Relaxed surfaces of Re2S3Se (P-1)

Miller indices refer to the conventional cell with roughly a = 6.4 Å, b = 6.5 Å, c = 13.2 Å, alpha = 70.8°, beta = 76.4°, gamma = 61.0°. A slab's termination, or an adsorbate's site, needn't be the most stable one. Unless it was free, the lattice is the bulk crystal's, which may come from another functional.

A (001) slab (8 Re, 12 S and 4 Se atoms), relaxed in r2SCAN+rVV10 with the first 8 atoms held:
24
Lattice="6.4363 0 0 3.161 5.6879 0 0 0 24.3866" pbc="T T F"
S 2.453 1.664 10.304
S 5.52 1.845 10.487
Se 7.22 4.458 10.845
Se 3.904 4.72 11.031
S 7.254 1.93 13.651
S 3.933 2.176 13.834
S 5.633 4.825 14.055
S 8.702 4.99 14.225
Se 8.836 5.403 7.259
Se 5.524 5.662 7.445
S 4.06 2.589 7.802
S 7.129 2.769 7.986
Re 4.207 0.453 9.096
Re 0.586 0.598 9.132
Re 2.56 3.837 9.157
Re 5.374 3.982 9.196
Re 5.777 2.659 15.333
Re 0.966 0.38 15.404
Re 3.79 0.527 15.445
Re 2.163 2.804 15.374
S 4.023 3.884 16.561
S 7.097 4.048 16.733
S 5.631 1.008 16.94
S 2.313 1.251 17.123

A (012) slab (24 Re, 36 S and 12 Se atoms), relaxed in r2SCAN+rVV10:
72
Lattice="6.4363 0 0 3.177 14.2853 0 0 0 30.0863" pbc="T T F"
S 7.173 10.769 7.163
S 5.597 3.527 7.314
S 3.892 10.849 7.445
S 2.307 3.569 7.575
Re 5.76 10.752 8.948
Re 8.55 10.796 9.021
Re 4.162 3.527 9.087
Re 6.976 3.573 9.171
Se 5.563 13.105 9.419
S 3.991 5.751 9.555
Se 8.709 13.046 9.726
S 7.122 5.699 9.852
Se 3.951 9.533 10.214
S 2.37 2.472 10.338
S 5.526 2.432 10.642
Se 7.12 9.491 10.568
Re 2.516 4.682 11.042
Re 4.105 11.865 10.981
Re 6.918 11.897 11.114
Re 5.34 4.707 11.189
S 3.962 14.026 12.22
S 2.376 6.868 12.255
S 5.442 6.805 12.479
S 7.028 13.957 12.462
S 8.783 11.389 12.604
S 7.199 4.217 12.688
S 3.836 4.144 12.922
S 5.424 11.306 12.853
Re 7.303 6.301 14.001
Re 8.897 13.449 13.969
Re 5.276 13.487 14.113
Re 3.693 6.335 14.151
Se 5.564 1.578 14.439
S 7.157 8.589 14.479
Se 2.248 1.54 14.758
S 3.834 8.549 14.784
S 5.535 5.268 15.303
Se 7.121 12.277 15.329
S 2.211 5.228 15.607
Se 3.805 12.239 15.647
Re 5.676 7.481 15.935
Re 4.093 0.33 15.973
Re 0.472 0.367 16.117
Re 2.066 7.515 16.085
S 3.945 2.511 17.233
S 5.532 9.672 17.165
S 2.17 9.599 17.399
S 0.586 2.428 17.482
S 3.927 7.011 17.607
S 5.517 14.144 17.624
S 6.993 6.949 17.832
S 8.584 14.076 17.867
Re 4.028 9.109 18.898
Re 2.451 1.919 18.972
Re 6.853 9.135 19.044
Re 5.264 1.952 19.106
S 3.842 11.384 19.444
Se 2.249 4.325 19.518
S 6.999 11.344 19.748
Se 5.417 4.283 19.872
S 2.247 8.117 20.234
Se 0.66 0.771 20.36
S 5.378 8.066 20.531
Se 3.806 0.711 20.667
Re 2.393 10.244 20.915
Re 5.207 10.29 21
Re 0.819 3.02 21.065
Re 3.609 3.064 21.139
S 7.062 10.247 22.511
S 5.477 2.968 22.641
S 3.772 10.29 22.772
S 2.196 3.048 22.923
